Relaxed surfaces of Rh2GaAs (Pmn21)

Miller indices refer to the conventional cell with roughly a = 3.4 Å, b = 5.6 Å, c = 6.4 Å. A slab's termination, or an adsorbate's site, needn't be the most stable one. Unless it was free, the lattice is the bulk crystal's, which may come from another functional.

A (101) slab (6 As, 6 Ga and 12 Rh atoms), relaxed in RPBE with the first 14 atoms held:
24
Lattice="5.8319 0 0 0 7.3721 0 0 0 22.0544" pbc="T T F"
As 3.282 1.901 5.908
As 2.55 5.587 5.908
Rh 1.478 3.448 6.8
Rh 4.354 7.134 6.8
Rh 1.627 0.362 7.05
Rh 4.205 4.048 7.05
Ga 5.52 1.89 7.677
Ga 0.312 5.576 7.677
As 3.293 0.353 8.86
As 2.539 4.04 8.86
Rh 1.49 1.919 9.64
Rh 4.342 5.605 9.64
Rh 4.294 2.483 9.92
Rh 1.538 6.169 9.92
Ga 5.556 0.356 10.655
Ga 0.276 4.042 10.655
As 2.6 2.396 11.914
As 3.232 6.082 11.914
Rh 1.429 0.283 12.531
Rh 4.403 3.969 12.531
Rh 4.317 0.831 12.739
Rh 1.515 4.517 12.739
Ga 0.298 2.395 13.42
Ga 5.534 6.081 13.42

A (101) slab with C added as an adsorbate (6 As, 1 C, 6 Ga and 12 Rh atoms), relaxed in RPBE with the first 14 atoms held:
25
Lattice="5.8319 0 0 0 7.3721 0 0 0 22.0544" pbc="T T F"
Ga 0.299 2.37 6.111
Ga 5.533 6.056 6.111
Rh 4.31 0.808 6.781
Rh 1.522 4.494 6.781
Rh 1.428 0.261 7.003
Rh 4.404 3.947 7.003
As 2.603 2.375 7.633
As 3.228 6.061 7.633
Ga 5.54 0.352 8.86
Ga 0.292 4.038 8.86
Rh 4.294 2.483 9.634
Rh 1.538 6.169 9.634
Rh 1.49 1.919 9.915
Rh 4.342 5.605 9.915
As 3.26 0.356 10.683
As 2.591 4.032 10.7
Ga 5.509 1.924 11.746
Ga 0.309 5.577 11.827
Rh 1.615 0.436 12.568
Rh 4.251 4.084 12.579
Rh 1.48 3.419 12.835
Rh 4.398 7.119 12.753
C 2.441 1.884 13.482
As 2.568 5.607 13.619
As 4.25 1.924 14.111

A (101) slab with C added as an adsorbate (6 As, 1 C, 6 Ga and 12 Rh atoms), relaxed in RPBE with the first 14 atoms held:
25
Lattice="5.8319 0 0 0 7.3721 0 0 0 22.0544" pbc="T T F"
Ga 0.299 2.37 6.111
Ga 5.533 6.056 6.111
Rh 4.31 0.808 6.781
Rh 1.522 4.494 6.781
Rh 1.428 0.261 7.003
Rh 4.404 3.947 7.003
As 2.603 2.375 7.633
As 3.228 6.061 7.633
Ga 5.54 0.352 8.86
Ga 0.292 4.038 8.86
Rh 4.294 2.483 9.634
Rh 1.538 6.169 9.634
Rh 1.49 1.919 9.915
Rh 4.342 5.605 9.915
As 3.279 0.366 10.629
As 2.598 4.041 10.66
Ga 5.451 1.946 11.836
Ga 0.346 5.495 11.82
Rh 4.21 4.056 12.538
Rh 1.544 0.412 12.684
Rh 1.484 3.383 12.702
Rh 4.27 7.009 12.836
C 0.053 7.318 13.617
As 3.28 1.997 13.743
As 2.529 5.397 13.825

A (101) slab (6 As, 6 Ga and 12 Rh atoms), relaxed in RPBE with the first 14 atoms held:
24
Lattice="5.8319 0 0 0 7.3721 0 0 0 22.0544" pbc="T T F"
Ga 0.299 2.37 6.111
Ga 5.533 6.056 6.111
Rh 4.31 0.808 6.781
Rh 1.522 4.494 6.781
Rh 1.428 0.261 7.003
Rh 4.404 3.947 7.003
As 2.603 2.375 7.633
As 3.228 6.061 7.633
Ga 5.54 0.352 8.86
Ga 0.292 4.038 8.86
Rh 4.294 2.483 9.634
Rh 1.538 6.169 9.634
Rh 1.49 1.919 9.915
Rh 4.342 5.605 9.915
As 3.261 0.36 10.635
As 2.573 4.046 10.638
Ga 5.521 1.867 11.878
Ga 0.324 5.547 11.87
Rh 1.625 0.336 12.474
Rh 4.221 4.022 12.475
Rh 1.5 3.422 12.694
Rh 4.346 7.102 12.685
As 3.287 1.87 13.603
As 2.561 5.557 13.609
